Relaxed structures from a DFT study of these cases:
- an O vacancy with added NH near the interface of amorphous Al2O3 on amorphous InGaZnO4
- an O vacancy near the interface of amorphous Al2O3 on amorphous InGaZnO4

They can include metastable forms and reference structures, such as a clean host or a free molecule. Learned potentials proposed many of the starting structures, and made any amorphous part.

A periodic cell (Al52Ga20HIn20NO157Zn20, charge +4, net moment 2 μB), relaxed in r2SCAN:
271
Lattice="11 0 0 0 11 0 0 0 25.6374" pbc="T T T"
Ga 8.427 3.7 0.189
O 7.588 9.49 0.26
O 0.342 9.892 0.295
In 2.571 3.868 0.499
Zn 3.558 0.501 0.734
O 5.803 7.135 0.78
Zn 7.079 0.278 0.888
In 9.451 9.056 1
Ga 5.83 5.232 1.067
O 9.082 5.266 1.058
In 0.039 6.104 1.145
In 3.654 7.485 1.133
O 5.838 3.201 1.184
O 1.465 7.691 1.185
O 3.93 5.267 1.443
O 9.057 2.586 1.562
Zn 10.96 2.885 1.563
O 0.445 0.973 1.736
O 3.145 2.168 1.726
O 3.444 9.776 1.71
Zn 1.527 9.595 1.885
O 0.998 4.39 2.152
O 9.6 7.565 2.503
O 8.806 10.527 2.499
O 6.13 0.478 2.646
Ga 5.752 2.251 2.676
Zn 8.516 5.854 2.841
O 6.442 5.398 2.935
Ga 10.384 0.286 3.045
O 4.234 7.474 3.188
Zn 4.176 4.84 3.323
Ga 2.756 1.999 3.498
Zn 8.957 2.854 3.45
O 0.399 9.707 3.519
In 4.302 9.76 3.627
H 6.85 3.959 3.716
O 0.892 6.639 3.696
O 7.044 2.996 3.916
O 4.499 2.857 3.958
O 9.752 4.585 3.968
Ga 0.826 4.772 4.029
Ga 10.654 7.968 3.97
O 2.965 0.346 4.227
Zn 2.674 7.081 4.33
In 6.092 7.099 4.28
In 7.526 10.738 4.25
O 9.897 1.407 4.4
O 1.465 2.924 4.419
O 6.13 9.192 4.385
O 2.862 5.157 4.659
O 8.054 6.761 4.99
Zn 1.599 10.161 5.019
O 2.964 8.8 5.146
Ga 5.507 2.388 5.561
Zn 0.077 2.363 5.691
O 6.493 0.88 5.753
O 10.602 8.029 5.78
O 8.752 10.111 5.83
In 9.081 5.062 5.889
O 0.446 4.843 6.045
O 5.01 6.739 6.051
O 6.276 4.023 6.309
In 2.543 3.987 6.369
O 3.972 2.292 6.571
In 8.627 8.165 6.653
N 7.517 3.901 6.838
O 0.951 10.658 6.775
Zn 0.359 6.584 6.877
In 4.001 8.291 6.921
Zn 2.707 0.823 7.121
In 9.864 0.199 7.231
O 9.733 2.35 7.151
O 1.413 2.422 7.209
O 4.185 10.351 7.345
Zn 5.347 5.517 7.445
O 9.353 6.305 7.582
O 1.873 7.598 7.6
In 6.34 10.813 7.628
O 6.894 8.73 7.719
Ga 0.949 9.186 7.919
O 3.795 4.489 7.989
O 8.242 0.295 8.528
O 5.944 1.887 8.534
In 7.976 2.486 8.493
Ga 4.26 2.705 8.517
O 10.19 8.99 8.457
In 0.129 3.028 8.789
O 4.296 8.216 9.045
O 3.272 1.121 9.094
Zn 8.323 5.589 9.137
O 6.18 5.815 9.19
O 10.818 0.953 9.329
Ga 3.888 10.143 9.289
O 2.007 9.685 9.382
O 9.247 3.897 9.534
Zn 2.311 7.479 9.576
In 6.366 8.203 9.687
O 5.672 10.398 9.842
Zn 1.568 0.499 9.997
O 1.559 3.907 9.984
Ga 10.001 7.998 10.073
O 8.281 7.223 10.25
O 4.472 3.381 10.347
O 0.475 6.945 10.325
Ga 4.813 5.22 10.388
Zn 5.923 1.349 10.502
In 9.258 0.227 10.551
O 7.846 1.79 10.64
O 3.3 6.339 10.726
Ga 2.789 3.038 11.159
O 9.777 9.387 11.302
O 2.055 1.425 11.576
In 1.12 5.341 11.597
In 9.056 3.074 11.72
O 3.443 9.344 11.754
Ga 4.266 7.497 11.949
O 5.486 5.921 11.999
O 5.953 8.465 11.981
Zn 7.54 6.46 12.056
O 5.147 1.227 12.236
O 10.915 3.643 12.264
O 10.019 1.032 12.436
Zn 5.038 10.326 12.382
O 2.764 4.24 12.529
O 8.119 4.723 12.47
Ga 0.826 1.257 12.905
Ga 9.83 8.997 13.122
Ga 2.305 9.125 13.235
O 8.33 7.839 13.297
Zn 4.288 4.904 13.447
O 0.563 8.298 13.361
O 3.278 7.357 13.464
Ga 5.919 2.048 13.646
O 0.461 5.639 13.596
O 7.788 2.24 13.688
Ga 6.705 8.499 13.841
O 1.504 10.77 13.768
O 5.837 3.856 13.981
Al 0.001 4.002 14.079
Al 7.688 4.126 14.079
O 6.261 10.25 14.078
O 0.68 2.34 14.354
Al 0.624 7.016 14.598
O 9.529 10.075 14.579
In 9.311 1.204 14.8
O 9.366 3.793 14.869
O 7.431 5.644 15.05
O 3.087 9.276 15.035
O 5.713 7.658 15.247
O 4.104 5.728 15.349
Al 3.622 7.551 15.296
O 5.329 1.503 15.351
Al 1.901 10.494 15.51
O 10.21 7.336 15.58
O 1.956 6.799 15.679
Al 6.196 10.995 15.688
O 3.029 3.424 15.787
O 0.642 4.278 15.931
Al 5.798 5.77 15.851
Al 8.656 6.568 15.991
Al 1.365 2.522 16.068
Al 2.392 5.074 16.055
Al 9.823 9.072 16.061
O 7.839 0.421 16.231
O 2.224 1.001 16.276
O 8.171 8.318 16.31
O 0.479 9.735 16.323
Al 4.595 2.821 16.362
O 10.522 1.949 16.603
Al 9.817 3.673 16.693
O 5.748 4.158 16.764
O 5.553 9.807 16.822
Al 6.53 8.275 16.954
O 8.963 5.259 17.171
O 8.11 2.917 17.31
O 3.929 7.72 17.27
O 6.64 6.442 17.4
Al 7.29 4.441 17.61
Al 7.92 1.246 17.798
O 2.324 5.282 17.841
O 2.744 10.193 17.761
O 4.307 1.971 17.871
Al 4.207 9.354 17.865
Al 0.994 9.616 18.021
Al 2.657 1.076 18.11
O 1.565 2.611 18.052
Al 2.713 6.923 18.302
O 1.272 7.909 18.442
O 10.421 3.694 18.514
O 10.141 9.154 18.487
Al 10.905 1.838 18.602
O 6.514 0.602 18.675
O 6.807 8.549 18.734
O 0.86 0.216 18.828
O 9.325 0.913 18.815
Al 1.206 4.28 18.811
Al 7.231 6.829 19.165
O 7.476 4.809 19.344
Al 10.672 7.525 19.281
Al 5.126 1.593 19.42
Al 9.414 5.015 19.407
O 8.991 6.832 19.384
Al 9.511 10.367 19.641
O 0.183 5.765 19.666
O 4.611 9.407 19.656
Al 6.437 10.024 19.799
O 3.393 0.972 19.874
O 3.509 6.779 19.876
O 0.513 1.95 20.429
O 2.097 4.145 20.372
O 5.991 6.453 20.396
O 5.942 2.891 20.451
O 8.045 10.203 20.548
Al 1.046 0.23 20.695
Al 4.867 7.818 20.737
Al 6.134 4.698 20.82
O 5.617 0.42 20.913
O 0.166 8.066 20.933
O 2.218 9.855 20.914
O 9.629 4.388 21.048
Al 2.976 5.549 21.031
Al 3.867 10.602 20.955
O 10.535 10.338 21.06
Al 1.46 2.918 21.5
O 6.208 8.83 21.497
O 4.384 4.678 21.73
Al 0.053 5.512 21.651
Al 6.509 1.753 21.774
Al 1.782 8.298 21.825
O 1.664 6.418 21.879
O 3.654 8.099 22.069
Al 7.649 9.563 22.147
O 8.192 2.155 22.317
O 7.162 4.778 22.342
Al 8.729 3.901 22.441
O 1.033 0.529 22.537
O 2.818 2.396 22.541
O 0.637 3.998 22.598
O 3.958 10.887 22.815
O 9.965 6.143 22.854
Al 10.685 10.234 22.876
Al 4.182 3.418 22.977
O 9.141 9.083 22.977
O 5.619 2.38 23.177
O 7.085 10.988 23.183
Al 2.533 0.804 23.336
O 0.899 8.935 23.331
Al 9.386 7.468 23.724
Al 4.214 7.836 23.697
Al 8.408 1.168 23.815
Al 6.681 5.734 23.759
O 5.114 6.388 23.794
Al 5.394 10.751 23.865
O 9.369 3.748 24.146
O 9.983 0.413 24.196
O 7.685 7.149 24.229
Al 0.153 3.95 24.267
O 5.392 9.052 24.339
O 4.101 3.475 24.748
O 2.893 7.977 24.827
O 2.187 0.507 25.002
Al 1.115 8.38 25.044
Al 5.734 2.577 25.071
O 6.79 4.569 25.134
O 7.533 1.893 25.182
O 1.091 5.122 25.192
O 10.36 7.642 25.219
O 5.24 0.756 25.343
O 0.582 2.555 25.291
Al 6.624 8.167 25.259
Al 0.46 0.721 25.495

A periodic cell (Al52Ga20HIn20NO157Zn20, charge +2), relaxed in r2SCAN:
271
Lattice="11 0 0 0 11 0 0 0 25.6374" pbc="T T T"
O 0.342 9.904 0.249
Ga 8.347 3.734 0.295
O 7.567 9.515 0.277
In 2.556 3.88 0.5
Zn 3.581 0.545 0.734
Zn 7.053 0.329 0.792
O 5.763 7.175 0.762
Ga 5.797 5.278 1.05
In 9.441 9.09 0.993
O 9.006 5.295 1.136
In 3.626 7.509 1.12
O 5.877 3.242 1.188
In 0.007 6.127 1.196
O 1.449 7.713 1.171
O 3.902 5.292 1.428
O 9.066 2.594 1.599
Zn 10.974 2.876 1.597
O 0.453 0.964 1.721
O 3.167 2.2 1.745
O 3.454 9.818 1.702
Zn 1.538 9.637 1.836
O 0.974 4.404 2.171
O 9.646 7.584 2.49
O 8.85 10.495 2.528
O 6.212 0.54 2.614
Ga 5.817 2.302 2.701
Ga 10.41 0.284 3.049
O 6.337 5.414 2.951
Zn 8.53 5.912 2.953
O 4.225 7.524 3.171
Zn 4.247 4.854 3.326
Ga 2.832 2.03 3.533
Zn 8.999 2.874 3.49
O 0.454 9.726 3.498
In 4.285 9.765 3.631
H 6.872 4.031 3.739
O 0.919 6.644 3.685
Ga 10.709 7.997 3.949
O 4.561 2.877 3.98
O 7.091 3.077 3.956
O 9.777 4.599 4.02
Ga 0.856 4.777 4.055
O 2.991 0.365 4.249
In 7.533 10.77 4.238
Zn 2.702 7.075 4.338
In 6.069 7.131 4.294
O 9.931 1.408 4.396
O 1.493 2.92 4.415
O 6.133 9.226 4.362
O 2.894 5.152 4.636
O 8.054 6.726 4.917
Zn 1.608 10.184 5.026
O 2.954 8.808 5.144
Ga 5.627 2.507 5.633
Zn 0.131 2.336 5.697
O 10.634 8.082 5.748
O 6.542 0.932 5.758
O 8.745 10.112 5.817
In 9.04 4.983 5.94
O 0.519 4.85 6.048
O 4.967 6.773 6.039
In 2.571 4.012 6.385
O 6.255 4.096 6.456
O 4.025 2.336 6.571
In 8.645 8.162 6.616
Zn 0.36 6.602 6.843
O 0.96 10.674 6.774
In 3.967 8.308 6.934
Zn 2.756 0.853 7.099
O 9.784 2.302 7.13
In 9.866 0.173 7.24
O 1.458 2.42 7.212
N 7.545 4.168 7.178
O 4.199 10.375 7.321
Zn 5.313 5.528 7.438
O 9.434 6.362 7.528
O 1.868 7.615 7.593
In 6.36 10.818 7.614
O 6.893 8.725 7.683
Ga 0.944 9.199 7.91
O 3.751 4.511 8.044
In 8.002 2.489 8.444
O 10.181 9.004 8.431
O 8.249 0.294 8.532
O 5.955 1.869 8.544
Ga 4.284 2.722 8.518
In 0.146 3.016 8.783
Zn 8.15 5.507 8.875
O 4.251 8.258 9.046
O 3.282 1.124 9.099
O 6.02 5.938 9.22
Ga 3.895 10.182 9.268
O 10.824 0.946 9.351
O 2.003 9.7 9.373
O 9.294 3.897 9.509
Zn 2.276 7.55 9.602
In 6.333 8.169 9.651
O 5.68 10.39 9.838
Zn 1.571 0.502 10.007
O 1.58 3.862 9.996
Ga 9.944 7.936 10.007
O 8.246 7.134 10.144
O 4.482 3.375 10.348
O 0.456 6.953 10.317
Ga 4.714 5.232 10.385
Zn 5.959 1.344 10.501
In 9.278 0.224 10.583
O 7.879 1.786 10.644
O 3.221 6.367 10.752
Ga 2.804 2.993 11.167
O 9.734 9.334 11.261
O 2.08 1.378 11.604
In 9.081 3.138 11.636
In 1.161 5.344 11.576
O 3.419 9.341 11.79
O 5.434 5.911 11.998
Zn 7.503 6.422 11.967
Ga 4.24 7.495 11.971
O 5.931 8.448 11.964
O 5.175 1.217 12.236
O 10.904 3.693 12.241
Zn 5.036 10.315 12.367
O 10.056 1.016 12.482
O 2.806 4.227 12.497
O 8.077 4.704 12.452
Ga 0.866 1.22 12.956
Ga 9.819 8.915 13.075
O 8.306 7.785 13.235
Ga 2.3 9.116 13.284
O 0.559 8.266 13.376
Zn 4.309 4.873 13.451
O 3.264 7.352 13.491
O 0.574 5.613 13.609
Ga 5.928 2.031 13.666
O 7.793 2.219 13.72
Ga 6.698 8.459 13.816
O 1.498 10.741 13.85
O 5.854 3.835 13.989
Al 0.03 4.003 14.06
Al 7.711 4.108 14.075
O 6.255 10.214 14.063
O 0.848 2.431 14.29
O 9.516 9.994 14.53
Al 0.646 6.984 14.623
In 9.278 1.114 14.767
O 9.399 3.831 14.838
O 7.437 5.612 15.06
O 3.098 9.25 15.072
O 5.724 7.636 15.239
O 4.121 5.709 15.333
Al 3.635 7.527 15.32
O 5.327 1.471 15.367
O 10.194 7.268 15.565
Al 1.921 10.451 15.605
O 1.967 6.783 15.722
Al 6.178 10.95 15.679
O 3.055 3.398 15.779
Al 5.81 5.736 15.861
Al 1.378 2.51 16.041
O 0.661 4.26 15.996
Al 8.643 6.514 16.046
Al 9.823 9.014 16.006
Al 2.44 5.052 16.061
O 7.831 0.324 16.216
O 2.23 1 16.284
O 8.185 8.284 16.331
O 10.503 1.884 16.446
Al 4.589 2.781 16.397
O 0.454 9.687 16.362
Al 9.797 3.583 16.664
O 5.734 4.13 16.78
O 5.53 9.772 16.81
Al 6.526 8.253 16.954
O 8.067 2.826 17.237
O 8.933 5.168 17.194
O 3.951 7.68 17.285
O 6.653 6.426 17.387
Al 7.276 4.342 17.628
O 2.73 10.181 17.704
Al 7.912 1.166 17.777
O 2.511 5.215 17.832
O 4.293 1.95 17.917
Al 4.185 9.324 17.861
O 1.531 2.589 18.041
Al 2.634 1.062 18.133
Al 0.98 9.599 18.078
Al 2.733 6.879 18.331
O 10.326 3.527 18.491
O 1.381 7.962 18.562
O 10.203 9.114 18.595
O 6.496 0.559 18.656
Al 10.895 1.805 18.672
Al 1.175 4.308 18.661
O 6.775 8.531 18.731
O 0.879 0.219 18.847
O 9.331 0.835 18.773
O 0.143 5.754 18.93
Al 9.471 5.059 19.219
Al 7.222 6.811 19.163
O 7.474 4.754 19.34
O 8.96 6.844 19.341
Al 10.71 7.457 19.292
Al 5.122 1.542 19.468
O 4.571 9.361 19.648
Al 9.497 10.324 19.68
Al 6.403 9.998 19.8
O 3.348 0.914 19.895
O 3.475 6.747 19.939
O 1.933 4.234 20.345
O 5.971 6.412 20.371
O 0.475 1.929 20.47
O 5.984 2.824 20.48
O 8.008 10.201 20.54
Al 1.006 0.209 20.736
Al 4.859 7.784 20.744
Al 6.174 4.644 20.797
O 5.58 0.374 20.892
O 2.111 9.773 20.889
O 9.782 4.712 20.951
O 0.12 7.497 21.025
Al 3.795 10.511 20.96
Al 2.978 5.488 21.066
O 10.47 10.391 21.11
Al 1.347 3.005 21.488
O 6.212 8.794 21.496
O 4.407 4.611 21.687
Al 6.598 1.669 21.831
Al 0.072 5.79 21.808
Al 1.694 8.171 21.781
O 3.639 8.197 22.04
O 1.839 6.278 22.158
Al 7.614 9.623 22.159
O 8.273 2.345 22.263
O 7.213 4.867 22.318
Al 8.891 4.182 22.391
O 2.731 2.462 22.532
O 1.036 0.474 22.573
O 0.472 3.985 22.635
O 3.92 10.928 22.8
Al 10.646 10.234 22.885
O 7.019 0.112 23.048
Al 4.171 3.392 22.951
O 9.089 9.079 23.019
O 9.816 5.927 23.114
O 5.622 2.39 23.171
Al 2.518 0.853 23.328
O 0.811 8.853 23.298
Al 6.633 5.774 23.725
O 5.068 6.434 23.745
Al 4.184 7.901 23.662
Al 9.32 7.458 23.774
Al 5.392 10.822 23.806
Al 8.711 1.692 23.867
O 10.026 0.524 24.221
O 9.353 3.526 24.219
Al 0.132 3.96 24.321
O 7.625 7.176 24.252
O 5.383 9.115 24.308
O 4.088 3.479 24.735
O 2.881 8.039 24.82
O 2.213 0.548 25.005
Al 5.734 2.612 25.049
Al 1.092 8.376 25.023
O 6.761 4.619 25.114
O 7.528 1.96 25.191
O 1.039 5.16 25.227
O 10.322 7.646 25.242
O 5.25 0.789 25.326
O 0.648 2.591 25.336
Al 6.583 8.222 25.255
Al 0.487 0.74 25.485

A periodic cell (Al52Ga20HIn20NO157Zn20, charge +3, net moment 1 μB), relaxed in r2SCAN:
271
Lattice="11 0 0 0 11 0 0 0 25.6374" pbc="T T T"
Ga 8.366 3.699 0.241
O 7.562 9.503 0.286
O 0.34 9.909 0.278
In 2.554 3.845 0.454
Zn 3.575 0.502 0.704
Zn 7.026 0.312 0.78
O 5.755 7.17 0.758
O 9.099 5.255 1.018
In 9.435 9.079 0.999
Ga 5.816 5.267 1.051
In 3.634 7.505 1.111
O 5.847 3.229 1.168
In 0.046 6.119 1.155
O 1.459 7.706 1.176
O 3.913 5.265 1.419
O 9.045 2.587 1.6
Zn 10.945 2.894 1.593
O 3.168 2.172 1.722
O 3.44 9.794 1.706
O 0.454 0.978 1.751
Zn 1.52 9.615 1.867
O 0.997 4.398 2.168
O 9.599 7.557 2.495
O 8.84 10.493 2.543
O 6.148 0.496 2.609
Ga 5.733 2.26 2.65
Zn 8.518 5.849 2.798
O 6.505 5.439 2.885
Ga 10.397 0.288 3.064
O 4.216 7.47 3.175
Zn 4.053 4.795 3.271
Ga 2.738 1.988 3.485
Zn 8.938 2.849 3.488
O 0.417 9.704 3.523
In 4.295 9.757 3.617
H 6.837 3.978 3.697
O 0.885 6.647 3.698
O 4.483 2.867 3.943
O 7.016 3.017 3.911
O 9.733 4.598 3.964
Ga 0.808 4.778 4.039
Ga 10.646 7.976 3.965
O 2.965 0.347 4.229
In 7.515 10.735 4.231
Zn 2.668 7.089 4.33
In 6.078 7.086 4.259
O 9.904 1.412 4.417
O 1.461 2.921 4.421
O 6.123 9.186 4.366
O 2.839 5.165 4.669
O 8.025 6.776 5.024
Zn 1.604 10.159 5.027
O 2.972 8.802 5.15
Ga 5.509 2.403 5.542
O 6.483 0.885 5.733
Zn 0.078 2.367 5.708
O 10.584 8.034 5.775
O 8.719 10.123 5.849
In 9.065 5.082 5.887
O 0.433 4.846 6.043
O 5.004 6.734 6.043
O 6.279 4.023 6.321
In 2.542 3.989 6.376
O 3.981 2.3 6.566
In 8.607 8.169 6.654
N 7.525 3.892 6.84
O 0.952 10.661 6.778
Zn 0.347 6.592 6.88
In 4.019 8.297 6.919
Zn 2.713 0.832 7.119
In 9.862 0.187 7.247
O 9.741 2.336 7.17
O 1.417 2.428 7.218
O 4.192 10.362 7.333
Zn 5.352 5.527 7.451
O 9.354 6.313 7.588
O 1.87 7.599 7.595
In 6.353 10.822 7.62
O 6.879 8.732 7.727
Ga 0.956 9.189 7.924
O 3.799 4.493 7.986
O 8.246 0.291 8.547
O 5.956 1.888 8.539
In 7.987 2.483 8.508
Ga 4.273 2.711 8.516
O 10.197 8.998 8.465
In 0.134 3.025 8.811
O 4.296 8.227 9.039
O 3.276 1.127 9.091
Zn 8.328 5.593 9.15
O 6.183 5.817 9.195
O 10.827 0.951 9.349
Ga 3.897 10.157 9.275
O 2.019 9.691 9.381
O 9.247 3.898 9.535
Zn 2.321 7.489 9.576
In 6.364 8.216 9.706
O 5.674 10.408 9.834
Zn 1.578 0.494 10.017
O 1.574 3.903 9.987
Ga 10.01 8.003 10.084
O 8.288 7.233 10.25
O 4.484 3.379 10.341
O 0.487 6.952 10.328
Ga 4.818 5.219 10.403
Zn 5.937 1.342 10.515
In 9.281 0.229 10.588
O 7.864 1.781 10.66
O 3.31 6.351 10.724
Ga 2.799 3.029 11.163
O 9.808 9.386 11.325
O 2.066 1.416 11.59
In 1.147 5.354 11.611
In 9.065 3.069 11.75
O 3.431 9.346 11.78
O 5.494 5.928 12.003
Ga 4.266 7.501 11.964
O 5.949 8.473 11.971
Zn 7.536 6.455 12.063
O 5.159 1.233 12.248
O 10.903 3.7 12.254
Zn 5.012 10.333 12.416
O 10.051 1.039 12.479
O 2.805 4.255 12.501
O 8.105 4.716 12.464
Ga 0.869 1.238 12.957
Ga 9.843 8.966 13.148
O 8.325 7.839 13.276
Ga 2.305 9.109 13.274
O 0.568 8.273 13.402
Zn 4.306 4.896 13.466
O 3.281 7.347 13.476
O 0.54 5.636 13.628
Ga 5.929 2.05 13.669
O 7.803 2.232 13.703
Ga 6.711 8.496 13.85
O 1.513 10.751 13.823
O 5.862 3.856 13.981
Al 0.03 4.015 14.085
Al 7.711 4.133 14.091
O 6.25 10.246 14.073
O 0.836 2.433 14.302
O 9.539 10.028 14.605
Al 0.632 7 14.658
In 9.278 1.139 14.815
O 9.394 3.819 14.852
O 3.12 9.264 15.046
O 7.446 5.644 15.057
O 5.723 7.656 15.243
O 4.132 5.724 15.335
Al 3.647 7.542 15.317
O 5.329 1.498 15.366
O 10.2 7.292 15.623
Al 1.942 10.469 15.58
O 1.981 6.797 15.718
Al 6.17 10.975 15.695
O 3.06 3.417 15.77
Al 5.819 5.757 15.867
Al 1.388 2.522 16.048
O 0.665 4.274 15.992
Al 2.447 5.068 16.063
Al 8.636 6.543 16.075
Al 9.84 9.038 16.108
O 7.818 0.354 16.228
O 2.247 1.012 16.272
O 8.175 8.313 16.337
O 0.503 9.693 16.348
Al 4.591 2.804 16.399
O 10.514 1.897 16.474
Al 9.799 3.596 16.683
O 5.744 4.147 16.774
O 5.532 9.789 16.816
Al 6.525 8.272 16.966
O 8.932 5.176 17.198
O 8.071 2.838 17.252
O 3.958 7.694 17.287
O 6.666 6.442 17.387
Al 7.278 4.353 17.638
O 2.755 10.202 17.705
Al 7.904 1.182 17.796
O 2.516 5.228 17.831
O 4.299 1.97 17.914
Al 4.198 9.333 17.875
O 1.541 2.599 18.033
Al 2.647 1.075 18.126
Al 1.017 9.613 18.06
Al 2.741 6.89 18.335
O 10.334 3.539 18.497
O 10.189 9.12 18.507
O 1.39 7.979 18.567
O 6.49 0.567 18.665
Al 10.898 1.809 18.657
Al 1.182 4.316 18.663
O 6.77 8.54 18.74
O 0.882 0.221 18.834
O 9.333 0.838 18.768
O 0.15 5.765 18.92
Al 9.478 5.073 19.221
Al 7.228 6.822 19.171
O 7.477 4.773 19.345
O 8.968 6.862 19.332
Al 10.719 7.465 19.276
Al 5.119 1.553 19.467
O 4.577 9.371 19.659
Al 9.502 10.315 19.651
Al 6.405 10.006 19.812
O 3.359 0.922 19.889
O 3.484 6.754 19.939
O 1.941 4.238 20.34
O 5.98 6.426 20.384
O 0.477 1.929 20.456
O 5.982 2.838 20.468
O 8.021 10.197 20.53
Al 1.005 0.209 20.722
Al 6.176 4.657 20.8
Al 4.864 7.793 20.751
O 5.589 0.385 20.902
O 2.118 9.78 20.883
O 9.782 4.725 20.951
O 0.123 7.506 21.013
Al 3.796 10.52 20.959
Al 2.981 5.493 21.064
O 10.48 10.364 21.08
Al 1.35 3.003 21.475
O 6.215 8.812 21.504
O 4.411 4.617 21.685
Al 6.601 1.684 21.806
Al 0.075 5.795 21.808
Al 1.7 8.175 21.774
O 3.641 8.199 22.041
O 8.273 2.33 22.229
O 1.84 6.285 22.152
Al 7.633 9.622 22.153
O 7.22 4.858 22.319
Al 8.894 4.157 22.379
O 2.732 2.453 22.518
O 1.025 0.475 22.557
O 0.479 3.982 22.621
O 3.919 10.928 22.797
Al 4.173 3.38 22.929
Al 10.65 10.225 22.866
O 9.101 9.068 23.01
O 7.059 0.12 23.059
O 9.84 5.922 23.13
O 5.626 2.379 23.158
Al 2.508 0.847 23.316
O 0.822 8.862 23.296
Al 6.643 5.769 23.726
O 5.083 6.445 23.75
Al 4.189 7.906 23.661
Al 8.673 1.627 23.829
Al 9.331 7.452 23.777
Al 5.405 10.826 23.785
O 10.021 0.501 24.214
O 9.351 3.494 24.179
Al 0.121 3.957 24.303
O 7.637 7.17 24.259
O 5.389 9.122 24.303
O 4.091 3.471 24.712
O 2.886 8.048 24.823
O 2.194 0.547 24.996
Al 5.731 2.607 25.034
Al 1.099 8.395 25.02
O 6.768 4.61 25.114
O 7.523 1.948 25.177
O 1.071 5.14 25.2
O 10.338 7.658 25.243
Al 6.581 8.214 25.246
O 5.246 0.782 25.315
O 0.627 2.589 25.343
Al 0.472 0.739 25.492
